Relaxed structures: P6/mmm HfB2(0001) on Pm-3m ScPd3(111)

13 cells of HfB2(0001) on 4 of ScPd3(111), with [2-750] along [10-1]; the film is strained by −0.7% and −0.7% in the plane and +0.6% along its normal. The learned potential PET-MAD placed the film on the substrate, for up to three pairs of terminations. DFT then relaxed up to 6 Å on each side of the interface, with the rest of the substrate held and the rest of the film rigid, and the same atoms of each slab alone.

The interface (104 B, 52 Hf, 72 Pd and 24 Sc atoms), relaxed in r2SCAN+rVV10:
252
Lattice="11.2168 0 0 -5.6084 9.714 0 0 0 40.32" pbc="T T F"
Pd -0.003 1.642 7.218
Pd 5.605 1.642 7.218
Pd -1.388 4.039 7.218
Pd 1.379 4.04 7.22
Pd 4.22 4.039 7.218
Pd 6.987 4.04 7.22
Pd -2.807 6.499 7.218
Pd 2.801 6.499 7.218
Pd -4.192 8.896 7.218
Pd -1.425 8.897 7.22
Pd 1.416 8.896 7.218
Pd 4.183 8.897 7.22
Sc 2.801 1.623 7.293
Sc 8.409 1.623 7.293
Sc -0.003 6.481 7.293
Sc 5.605 6.481 7.293
Pd 1.398 0.812 9.48
Pd 4.206 0.811 9.481
Pd 7.007 0.812 9.48
Pd 9.815 0.811 9.481
Sc -0.006 3.239 9.452
Pd 2.8 3.243 9.481
Sc 5.603 3.239 9.452
Pd 8.409 3.243 9.481
Pd -1.406 5.669 9.48
Pd 1.402 5.668 9.481
Pd 4.202 5.669 9.48
Pd 7.011 5.668 9.481
Sc -2.81 8.096 9.452
Pd -0.004 8.1 9.481
Sc 2.798 8.096 9.452
Pd 5.605 8.1 9.481
Sc 0 0 11.758
Pd 2.804 0 11.758
Sc 5.608 0 11.758
Pd 8.413 0 11.758
Pd -1.402 2.429 11.758
Pd 1.402 2.429 11.758
Pd 4.206 2.429 11.758
Pd 7.011 2.429 11.758
Sc -2.804 4.857 11.758
Pd 0 4.857 11.758
Sc 2.804 4.857 11.758
Pd 5.608 4.857 11.758
Pd -4.206 7.285 11.758
Pd -1.402 7.285 11.758
Pd 1.402 7.285 11.758
Pd 4.206 7.285 11.758
Pd 0 1.619 14.048
Sc 2.804 1.619 14.048
Pd 5.608 1.619 14.048
Sc 8.413 1.619 14.048
Pd -1.402 4.048 14.048
Pd 1.402 4.048 14.048
Pd 4.206 4.048 14.048
Pd 7.011 4.048 14.048
Pd -2.804 6.476 14.048
Sc 0 6.476 14.048
Pd 2.804 6.476 14.048
Sc 5.608 6.476 14.048
Pd -4.206 8.905 14.048
Pd -1.402 8.905 14.048
Pd 1.402 8.905 14.048
Pd 4.206 8.905 14.048
Pd 1.437 0.797 16.282
Pd 4.189 0.786 16.339
Pd 9.786 0.848 16.296
Pd 2.849 3.206 16.338
Pd 8.422 3.234 16.343
Sc 0.058 3.255 16.301
Pd 4.217 5.684 16.348
Sc -2.805 8.04 16.312
Sc 2.774 8.125 16.32
Pd 5.582 8.064 16.304
Pd 7.012 0.846 16.354
Sc 5.617 3.236 16.355
Pd -1.357 5.652 16.357
Pd 1.412 5.696 16.351
Pd 6.979 5.662 16.36
Pd -0.012 8.062 16.357
Sc 11.182 0.027 18.251
Sc 2.838 4.814 18.381
Sc -2.799 4.893 18.392
Sc -0.005 9.689 18.385
Pd 8.43 0.21 18.727
Pd 1.553 2.287 18.659
Pd -1.266 2.537 18.664
Pd 6.814 7.245 18.736
Pd 4.094 7.372 18.723
Pd -2.857 9.545 18.673
Pd 4.261 2.274 18.814
Pd 7.103 2.541 18.843
Pd 0.161 4.87 18.814
Pd 5.525 4.869 18.832
Pd -1.411 7.181 18.82
Pd 1.361 7.348 18.838
Hf 3.163 0.662 21.085
Hf 6.163 1.38 21.147
Hf 9.152 2.1 21.084
Hf 0.962 2.903 21.09
Hf 4.027 3.624 21.139
Hf 7.015 4.345 21.149
Hf -1.172 5.11 21.142
Hf 1.841 5.865 21.148
Hf 4.897 6.584 21.089
Hf -3.276 7.353 21.083
Hf -0.295 8.088 21.142
Hf 2.708 8.801 21.084
Hf -5.464 9.575 21.17
B 4.873 0.13 22.829
B 9.618 0.369 22.813
B 7.896 0.86 22.814
B 1.424 1.13 22.812
B -0.308 1.619 22.814
B 4.438 1.874 22.829
B 2.71 2.375 22.808
B 7.463 2.609 22.833
B 5.736 3.114 22.838
B -0.743 3.358 22.812
B 8.754 3.854 22.822
B 2.28 4.114 22.828
B 0.554 4.608 22.833
B 5.308 4.865 22.834
B 3.583 5.359 22.828
B -2.891 5.609 22.831
B 6.608 6.107 22.814
B 0.127 6.353 22.836
B -1.598 6.853 22.834
B 3.157 7.097 22.816
B 1.427 7.595 22.836
B 6.179 7.845 22.82
B 4.446 8.339 22.818
B -2.025 8.603 22.813
B -3.745 9.095 22.817
B 0.995 9.338 22.824
Hf 3.148 0.627 24.57
Hf 6.171 1.369 24.574
Hf 9.189 2.115 24.569
Hf 0.99 2.865 24.568
Hf 4.009 3.612 24.574
Hf 7.031 4.362 24.575
Hf -1.165 5.104 24.575
Hf 1.857 5.855 24.574
Hf 4.877 6.602 24.571
Hf -3.321 7.351 24.571
Hf -0.304 8.097 24.574
Hf 2.72 8.843 24.572
Hf -5.478 9.591 24.559
B 4.875 0.126 26.31
B 9.621 0.374 26.31
B 7.895 0.873 26.31
B 1.424 1.122 26.31
B -0.302 1.62 26.31
B 4.444 1.869 26.31
B 2.718 2.367 26.31
B 7.463 2.616 26.31
B 5.738 3.114 26.31
B -0.733 3.364 26.31
B 8.758 3.862 26.31
B 2.287 4.111 26.31
B 0.561 4.609 26.31
B 5.306 4.858 26.31
B 3.581 5.356 26.31
B -2.891 5.605 26.31
B 6.601 6.103 26.31
B 0.129 6.352 26.31
B -1.596 6.851 26.31
B 3.149 7.1 26.31
B 1.424 7.598 26.31
B 6.169 7.847 26.31
B 4.444 8.345 26.31
B -2.028 8.594 26.31
B -3.753 9.092 26.31
B 0.992 9.341 26.31
Hf 3.149 0.624 28.058
Hf 6.169 1.371 28.058
Hf 9.189 2.118 28.058
Hf 0.992 2.865 28.058
Hf 4.012 3.612 28.058
Hf 7.032 4.36 28.058
Hf -1.165 5.107 28.058
Hf 1.855 5.854 28.058
Hf 4.875 6.601 28.058
Hf -3.322 7.349 28.058
Hf -0.302 8.096 28.058
Hf 2.718 8.843 28.058
Hf -5.479 9.59 28.058
B 4.875 0.124 29.783
B 9.621 0.373 29.783
B 7.895 0.871 29.783
B 1.424 1.12 29.783
B -0.302 1.618 29.783
B 4.444 1.867 29.783
B 2.718 2.365 29.783
B 7.464 2.615 29.783
B 5.738 3.112 29.783
B -0.733 3.362 29.783
B 8.758 3.86 29.783
B 2.287 4.109 29.783
B 0.561 4.607 29.783
B 5.307 4.856 29.783
B 3.581 5.354 29.783
B -2.89 5.603 29.783
B 6.601 6.101 29.783
B 0.13 6.351 29.783
B -1.596 6.849 29.783
B 3.15 7.098 29.783
B 1.424 7.596 29.783
B 6.17 7.845 29.783
B 4.444 8.343 29.783
B -2.027 8.592 29.783
B -3.753 9.09 29.783
B 0.993 9.339 29.783
Hf 3.149 0.622 31.533
Hf 6.169 1.369 31.533
Hf 9.189 2.116 31.533
Hf 0.992 2.864 31.533
Hf 4.012 3.611 31.533
Hf 7.031 4.358 31.533
Hf -1.165 5.106 31.533
Hf 1.855 5.853 31.533
Hf 4.874 6.6 31.533
Hf -3.323 7.347 31.533
Hf -0.303 8.094 31.533
Hf 2.717 8.842 31.533
Hf -5.48 9.589 31.533
B 4.879 0.124 33.151
B 9.622 0.371 33.15
B 7.898 0.871 33.151
B 1.425 1.118 33.15
B -0.298 1.619 33.151
B 4.445 1.866 33.15
B 2.721 2.366 33.151
B 7.465 2.613 33.15
B 5.741 3.113 33.151
B -0.732 3.36 33.15
B 8.761 3.86 33.151
B 2.288 4.107 33.15
B 0.564 4.607 33.151
B 5.308 4.854 33.15
B 3.584 5.355 33.151
B -2.889 5.602 33.15
B 6.604 6.102 33.151
B 0.131 6.349 33.15
B -1.593 6.849 33.151
B 3.151 7.096 33.15
B 1.427 7.596 33.151
B 6.171 7.843 33.15
B 4.447 8.344 33.151
B -2.026 8.591 33.15
B -3.75 9.091 33.151
B 0.994 9.338 33.15

The strained slab of P6/mmm HfB2(0001) alone (104 B and 52 Hf atoms), relaxed in r2SCAN+rVV10:
156
Lattice="11.2168 0 0 -5.6084 9.714 0 0 0 25.6" pbc="T T F"
Hf 3.156 0.619 6.784
Hf 6.175 1.366 6.784
Hf 9.195 2.113 6.784
Hf 0.998 2.86 6.784
Hf 4.018 3.607 6.784
Hf 7.038 4.355 6.784
Hf -1.159 5.102 6.784
Hf 1.861 5.849 6.784
Hf 4.881 6.596 6.784
Hf -3.316 7.343 6.784
Hf -0.296 8.091 6.784
Hf 2.724 8.838 6.784
Hf -5.473 9.585 6.784
B 4.881 0.119 8.476
B 9.626 0.37 8.476
B 7.901 0.867 8.476
B 1.429 1.117 8.476
B -0.296 1.614 8.476
B 4.449 1.865 8.476
B 2.724 2.361 8.476
B 7.469 2.612 8.476
B 5.744 3.109 8.476
B -0.728 3.359 8.476
B 8.764 3.856 8.476
B 2.292 4.106 8.476
B 0.567 4.603 8.476
B 5.312 4.854 8.476
B 3.587 5.35 8.476
B -2.885 5.601 8.476
B 6.607 6.097 8.476
B 0.135 6.348 8.476
B -1.59 6.845 8.476
B 3.155 7.095 8.476
B 1.43 7.592 8.476
B 6.175 7.843 8.476
B 4.45 8.339 8.476
B -2.022 8.59 8.476
B -3.747 9.086 8.476
B 0.998 9.337 8.476
Hf 3.155 0.619 10.225
Hf 6.175 1.366 10.225
Hf 9.195 2.113 10.225
Hf 0.998 2.86 10.225
Hf 4.018 3.607 10.225
Hf 7.038 4.355 10.225
Hf -1.159 5.102 10.225
Hf 1.861 5.849 10.225
Hf 4.881 6.596 10.225
Hf -3.316 7.344 10.225
Hf -0.296 8.091 10.225
Hf 2.724 8.838 10.225
Hf -5.473 9.585 10.225
B 4.881 0.12 11.963
B 9.627 0.369 11.963
B 7.901 0.868 11.963
B 1.43 1.117 11.963
B -0.296 1.615 11.963
B 4.45 1.864 11.963
B 2.724 2.362 11.963
B 7.47 2.611 11.963
B 5.744 3.109 11.963
B -0.727 3.358 11.963
B 8.764 3.857 11.963
B 2.293 4.106 11.963
B 0.567 4.604 11.963
B 5.312 4.853 11.963
B 3.587 5.351 11.963
B -2.885 5.6 11.963
B 6.607 6.098 11.963
B 0.135 6.347 11.963
B -1.59 6.846 11.963
B 3.155 7.095 11.963
B 1.43 7.593 11.963
B 6.175 7.842 11.963
B 4.45 8.34 11.963
B -2.022 8.589 11.963
B -3.747 9.087 11.963
B 0.998 9.336 11.963
Hf 3.155 0.619 13.71
Hf 6.175 1.366 13.71
Hf 9.195 2.113 13.71
Hf 0.998 2.86 13.71
Hf 4.018 3.607 13.71
Hf 7.038 4.355 13.71
Hf -1.159 5.102 13.71
Hf 1.861 5.849 13.71
Hf 4.881 6.596 13.71
Hf -3.316 7.344 13.71
Hf -0.296 8.091 13.71
Hf 2.724 8.838 13.71
Hf -5.473 9.585 13.71
B 4.881 0.118 15.435
B 9.627 0.368 15.436
B 7.901 0.866 15.435
B 1.43 1.115 15.436
B -0.296 1.613 15.435
B 4.45 1.862 15.436
B 2.724 2.36 15.435
B 7.47 2.609 15.436
B 5.744 3.107 15.435
B -0.727 3.357 15.436
B 8.764 3.855 15.435
B 2.293 4.104 15.436
B 0.567 4.602 15.435
B 5.313 4.851 15.436
B 3.587 5.349 15.435
B -2.884 5.598 15.436
B 6.607 6.096 15.435
B 0.136 6.346 15.436
B -1.59 6.843 15.435
B 3.156 7.093 15.436
B 1.43 7.591 15.435
B 6.176 7.84 15.436
B 4.45 8.338 15.435
B -2.021 8.587 15.436
B -3.747 9.085 15.435
B 0.999 9.334 15.436
Hf 3.155 0.617 17.186
Hf 6.175 1.364 17.186
Hf 9.195 2.111 17.186
Hf 0.998 2.859 17.186
Hf 4.018 3.606 17.186
Hf 7.037 4.353 17.186
Hf -1.159 5.1 17.186
Hf 1.861 5.848 17.186
Hf 4.88 6.595 17.186
Hf -3.317 7.342 17.186
Hf -0.297 8.089 17.186
Hf 2.723 8.836 17.186
Hf -5.474 9.584 17.186
B 4.885 0.119 18.804
B 9.628 0.366 18.803
B 7.904 0.866 18.804
B 1.431 1.113 18.803
B -0.292 1.613 18.804
B 4.451 1.861 18.803
B 2.727 2.361 18.804
B 7.471 2.608 18.803
B 5.747 3.108 18.804
B -0.726 3.355 18.803
B 8.767 3.855 18.804
B 2.294 4.102 18.803
B 0.57 4.602 18.804
B 5.314 4.849 18.803
B 3.59 5.35 18.804
B -2.883 5.597 18.803
B 6.61 6.097 18.804
B 0.137 6.344 18.803
B -1.587 6.844 18.804
B 3.157 7.091 18.803
B 1.433 7.591 18.804
B 6.177 7.838 18.803
B 4.453 8.339 18.804
B -2.02 8.586 18.803
B -3.744 9.086 18.804
B 1 9.333 18.803

The interface (104 B, 52 Hf, 72 Pd and 24 Sc atoms), relaxed in r2SCAN+rVV10:
252
Lattice="11.2168 0 0 -5.6084 9.714 0 0 0 40.32" pbc="T T F"
Pd -0.003 1.642 7.425
Pd 5.605 1.642 7.425
Pd -1.388 4.039 7.425
Pd 1.379 4.04 7.427
Pd 4.22 4.039 7.425
Pd 6.987 4.04 7.427
Pd -2.807 6.499 7.425
Pd 2.801 6.499 7.425
Pd -4.192 8.896 7.425
Pd -1.425 8.897 7.427
Pd 1.416 8.896 7.425
Pd 4.183 8.897 7.427
Sc 2.801 1.623 7.5
Sc 8.409 1.623 7.5
Sc -0.003 6.481 7.5
Sc 5.605 6.481 7.5
Pd 1.398 0.812 9.687
Pd 4.206 0.811 9.688
Pd 7.007 0.812 9.687
Pd 9.815 0.811 9.688
Sc -0.006 3.239 9.659
Pd 2.8 3.243 9.688
Sc 5.603 3.239 9.659
Pd 8.409 3.243 9.688
Pd -1.406 5.669 9.687
Pd 1.402 5.668 9.688
Pd 4.202 5.669 9.687
Pd 7.011 5.668 9.688
Sc -2.81 8.096 9.659
Pd -0.004 8.1 9.688
Sc 2.798 8.096 9.659
Pd 5.605 8.1 9.688
Sc 0 0 11.965
Pd 2.804 0 11.965
Sc 5.608 0 11.965
Pd 8.413 0 11.965
Pd -1.402 2.429 11.965
Pd 1.402 2.429 11.965
Pd 4.206 2.429 11.965
Pd 7.011 2.429 11.965
Sc -2.804 4.857 11.965
Pd 0 4.857 11.965
Sc 2.804 4.857 11.965
Pd 5.608 4.857 11.965
Pd -4.206 7.285 11.965
Pd -1.402 7.285 11.965
Pd 1.402 7.285 11.965
Pd 4.206 7.285 11.965
Pd 0 1.619 14.255
Sc 2.804 1.619 14.255
Pd 5.608 1.619 14.255
Sc 8.413 1.619 14.255
Pd -1.402 4.048 14.255
Pd 1.402 4.048 14.255
Pd 4.206 4.048 14.255
Pd 7.011 4.048 14.255
Pd -2.804 6.476 14.255
Sc 0 6.476 14.255
Pd 2.804 6.476 14.255
Sc 5.608 6.476 14.255
Pd -4.206 8.905 14.255
Pd -1.402 8.905 14.255
Pd 1.402 8.905 14.255
Pd 4.206 8.905 14.255
Pd 7.05 0.821 16.508
Pd 9.86 0.799 16.54
Sc 0.008 3.218 16.51
Sc 5.585 3.24 16.501
Pd 8.421 3.225 16.511
Pd 4.174 5.635 16.529
Pd -1.395 5.683 16.512
Pd 1.37 5.703 16.505
Pd 6.998 5.672 16.508
Sc -2.792 8.121 16.515
Pd -0.014 8.144 16.533
Sc 2.808 8.097 16.47
Pd 5.6 8.057 16.515
Pd 1.421 0.817 16.647
Pd 4.185 0.83 16.624
Pd 2.792 3.22 16.626
Sc 5.741 0.185 18.722
Sc 2.587 4.92 18.712
Sc 8.408 4.863 18.671
Pd 8.495 0.03 18.773
Pd 9.776 2.399 18.832
Pd 7.034 2.488 18.801
Pd -0.061 4.875 18.809
Pd 5.588 4.913 18.803
Pd -4.172 7.244 18.814
Pd 4.18 7.2 18.772
Pd -1.355 7.294 18.822
Pd 1.337 7.368 18.771
Sc 5.662 9.504 18.752
Pd 1.321 2.406 19.091
Pd 4.202 2.534 19.051
Pd -2.722 9.689 19.107
B 1.431 0.467 20.833
B 4.489 1.139 20.834
B 2.77 1.685 20.813
B 5.798 2.402 20.799
B -0.691 2.719 20.844
B 8.796 3.196 20.816
B 2.376 3.447 20.838
B 0.628 3.951 20.805
B 5.38 4.158 20.833
B 6.666 5.415 20.806
B -1.569 6.147 20.816
B 3.21 6.423 20.803
B -2.016 7.892 20.826
B -3.749 8.414 20.802
B 1.032 8.634 20.804
B 4.04 9.423 20.809
B 7.907 0.179 20.859
B -0.282 0.972 20.854
B 7.507 1.915 20.872
B 3.661 4.678 20.867
B 0.187 5.678 20.865
B 1.488 6.895 20.871
B 6.189 7.178 20.857
B 4.489 7.695 20.864
B -0.704 9.121 20.864
B 8.368 4.921 20.983
Hf 6.202 0.68 22.54
Hf 9.228 1.442 22.537
Hf 1.045 2.192 22.529
Hf 4.062 2.918 22.53
Hf 7.068 3.671 22.547
Hf -1.114 4.425 22.548
Hf 1.91 5.169 22.541
Hf 4.926 5.921 22.533
Hf -3.283 6.677 22.544
Hf -0.266 7.408 22.536
Hf 2.761 8.16 22.549
Hf 5.779 8.922 22.539
Hf -2.426 9.657 22.529
B 7.935 0.191 24.274
B 1.465 0.445 24.276
B -0.258 0.943 24.277
B 4.483 1.184 24.276
B 2.76 1.686 24.266
B 7.504 1.93 24.277
B 5.779 2.429 24.278
B -0.687 2.682 24.27
B 8.801 3.182 24.273
B 2.335 3.429 24.278
B 0.608 3.928 24.277
B 5.347 4.174 24.271
B 3.627 4.672 24.276
B 8.369 4.924 24.287
B 6.645 5.421 24.272
B 0.177 5.67 24.279
B -1.556 6.168 24.272
B 3.197 6.417 24.273
B 1.467 6.914 24.275
B 6.211 7.17 24.277
B 4.488 7.667 24.274
B -1.986 7.915 24.27
B -3.713 8.414 24.277
B 1.033 8.656 24.274
B -0.695 9.156 24.276
B 4.054 9.41 24.274
Hf 6.212 0.689 26.01
Hf 9.232 1.437 26.01
Hf 1.035 2.184 26.01
Hf 4.055 2.931 26.01
Hf 7.075 3.678 26.01
Hf -1.122 4.426 26.01
Hf 1.898 5.173 26.01
Hf 4.918 5.92 26.01
Hf -3.279 6.667 26.01
Hf -0.259 7.414 26.01
Hf 2.761 8.162 26.01
Hf 5.781 8.909 26.01
Hf -2.416 9.656 26.01
B 7.938 0.191 27.758
B 1.467 0.44 27.758
B -0.259 0.938 27.758
B 4.487 1.188 27.758
B 2.761 1.686 27.758
B 7.506 1.935 27.758
B 5.781 2.433 27.758
B -0.69 2.682 27.758
B 8.801 3.18 27.758
B 2.33 3.429 27.758
B 0.604 3.927 27.758
B 5.349 4.176 27.758
B 3.624 4.675 27.758
B 8.369 4.924 27.758
B 6.644 5.422 27.758
B 0.172 5.671 27.758
B -1.553 6.169 27.758
B 3.192 6.418 27.758
B 1.467 6.916 27.758
B 6.212 7.165 27.758
B 4.487 7.663 27.758
B -1.985 7.913 27.758
B -3.71 8.411 27.758
B 1.035 8.66 27.758
B -0.69 9.158 27.758
B 4.055 9.407 27.758
Hf 6.211 0.69 29.5
Hf 9.23 1.437 29.5
Hf 1.034 2.184 29.5
Hf 4.053 2.931 29.5
Hf 7.073 3.678 29.5
Hf -1.123 4.426 29.5
Hf 1.896 5.173 29.5
Hf 4.916 5.92 29.5
Hf -3.281 6.667 29.5
Hf -0.261 7.415 29.5
Hf 2.759 8.162 29.5
Hf 5.779 8.909 29.5
Hf -2.418 9.656 29.5
B 7.936 0.19 31.207
B 1.465 0.439 31.207
B -0.261 0.937 31.207
B 4.485 1.186 31.207
B 2.759 1.685 31.207
B 7.505 1.934 31.207
B 5.779 2.432 31.207
B -0.692 2.681 31.207
B 8.799 3.179 31.207
B 2.328 3.428 31.207
B 0.602 3.926 31.207
B 5.348 4.175 31.207
B 3.622 4.673 31.207
B 8.368 4.923 31.207
B 6.642 5.421 31.207
B 0.171 5.67 31.207
B -1.555 6.168 31.207
B 3.191 6.417 31.207
B 1.465 6.915 31.207
B 6.211 7.164 31.207
B 4.485 7.662 31.207
B -1.986 7.911 31.207
B -3.712 8.41 31.207
B 1.033 8.659 31.207
B -0.692 9.157 31.207
B 4.053 9.406 31.207
Hf 6.212 0.69 32.922
Hf 9.232 1.437 32.922
Hf 1.035 2.184 32.922
Hf 4.055 2.932 32.922
Hf 7.074 3.679 32.922
Hf -1.123 4.426 32.922
Hf 1.897 5.173 32.922
Hf 4.917 5.92 32.922
Hf -3.28 6.668 32.922
Hf -0.26 7.415 32.922
Hf 2.76 8.162 32.922
Hf 5.78 8.909 32.922
Hf -2.417 9.657 32.922

The strained slab of P6/mmm HfB2(0001) alone (104 B and 52 Hf atoms), relaxed in r2SCAN+rVV10:
156
Lattice="11.2168 0 0 -5.6084 9.714 0 0 0 25.6" pbc="T T F"
B 7.934 0.206 6.74
B 1.462 0.452 6.74
B -0.263 0.954 6.74
B 4.482 1.2 6.74
B 2.757 1.701 6.74
B 7.502 1.947 6.74
B 5.777 2.448 6.74
B -0.695 2.694 6.74
B 8.797 3.195 6.74
B 2.325 3.441 6.74
B 0.6 3.943 6.74
B 5.345 4.188 6.74
B 3.62 4.69 6.74
B 8.364 4.936 6.74
B 6.64 5.437 6.74
B 0.168 5.683 6.74
B -1.557 6.184 6.74
B 3.187 6.43 6.74
B 1.463 6.931 6.74
B 6.207 7.177 6.74
B 4.483 7.679 6.74
B -1.989 7.925 6.74
B -3.714 8.426 6.74
B 1.03 8.672 6.74
B -0.694 9.173 6.74
B 4.05 9.419 6.74
Hf 6.208 0.703 8.367
Hf 9.228 1.45 8.367
Hf 1.031 2.197 8.367
Hf 4.051 2.945 8.367
Hf 7.071 3.692 8.367
Hf -1.126 4.439 8.367
Hf 1.894 5.186 8.367
Hf 4.914 5.934 8.367
Hf -3.283 6.681 8.367
Hf -0.263 7.428 8.367
Hf 2.756 8.175 8.367
Hf 5.776 8.922 8.367
Hf -2.421 9.67 8.367
B 7.934 0.204 10.143
B 1.462 0.454 10.143
B -0.263 0.952 10.143
B 4.482 1.202 10.143
B 2.757 1.699 10.143
B 7.502 1.949 10.143
B 5.777 2.446 10.143
B -0.695 2.696 10.143
B 8.797 3.193 10.143
B 2.325 3.443 10.143
B 0.6 3.94 10.143
B 5.345 4.191 10.143
B 3.62 4.688 10.143
B 8.365 4.938 10.143
B 6.639 5.435 10.143
B 0.168 5.685 10.143
B -1.557 6.182 10.143
B 3.188 6.432 10.143
B 1.462 6.929 10.143
B 6.208 7.179 10.143
B 4.482 7.677 10.143
B -1.989 7.927 10.143
B -3.714 8.424 10.143
B 1.031 8.674 10.143
B -0.695 9.171 10.143
B 4.051 9.421 10.143
Hf 6.208 0.703 11.89
Hf 9.228 1.45 11.89
Hf 1.031 2.197 11.89
Hf 4.051 2.945 11.89
Hf 7.071 3.692 11.89
Hf -1.126 4.439 11.89
Hf 1.894 5.186 11.89
Hf 4.914 5.934 11.89
Hf -3.283 6.681 11.89
Hf -0.263 7.428 11.89
Hf 2.756 8.175 11.89
Hf 5.776 8.922 11.89
Hf -2.421 9.67 11.89
B 7.933 0.205 13.638
B 1.462 0.454 13.638
B -0.263 0.952 13.638
B 4.482 1.201 13.638
B 2.756 1.699 13.638
B 7.502 1.948 13.638
B 5.776 2.446 13.638
B -0.695 2.696 13.638
B 8.796 3.194 13.638
B 2.325 3.443 13.638
B 0.599 3.941 13.638
B 5.345 4.19 13.638
B 3.619 4.688 13.638
B 8.365 4.937 13.638
B 6.639 5.435 13.638
B 0.168 5.685 13.638
B -1.558 6.183 13.638
B 3.188 6.432 13.638
B 1.462 6.93 13.638
B 6.208 7.179 13.638
B 4.482 7.677 13.638
B -1.989 7.926 13.638
B -3.715 8.424 13.638
B 1.031 8.673 13.638
B -0.695 9.172 13.638
B 4.051 9.421 13.638
Hf 6.206 0.703 15.381
Hf 9.226 1.45 15.381
Hf 1.029 2.197 15.381
Hf 4.049 2.945 15.381
Hf 7.069 3.692 15.381
Hf -1.128 4.439 15.381
Hf 1.892 5.186 15.381
Hf 4.912 5.934 15.381
Hf -3.285 6.681 15.381
Hf -0.265 7.428 15.381
Hf 2.755 8.175 15.381
Hf 5.775 8.923 15.381
Hf -2.422 9.67 15.381
B 7.932 0.204 17.087
B 1.46 0.453 17.087
B -0.265 0.951 17.087
B 4.48 1.2 17.087
B 2.755 1.698 17.087
B 7.5 1.947 17.087
B 5.775 2.445 17.087
B -0.697 2.694 17.087
B 8.794 3.193 17.087
B 2.323 3.442 17.087
B 0.598 3.94 17.087
B 5.343 4.189 17.087
B 3.617 4.687 17.087
B 8.363 4.936 17.087
B 6.637 5.434 17.087
B 0.166 5.683 17.087
B -1.56 6.181 17.087
B 3.186 6.431 17.087
B 1.46 6.929 17.087
B 6.206 7.178 17.087
B 4.48 7.676 17.087
B -1.991 7.925 17.087
B -3.717 8.423 17.087
B 1.029 8.672 17.087
B -0.697 9.17 17.087
B 4.049 9.419 17.087
Hf 6.207 0.703 18.802
Hf 9.227 1.451 18.802
Hf 1.03 2.198 18.802
Hf 4.05 2.945 18.802
Hf 7.07 3.692 18.802
Hf -1.127 4.44 18.802
Hf 1.893 5.187 18.802
Hf 4.913 5.934 18.802
Hf -3.284 6.681 18.802
Hf -0.264 7.429 18.802
Hf 2.756 8.176 18.802
Hf 5.776 8.923 18.802
Hf -2.421 9.67 18.802
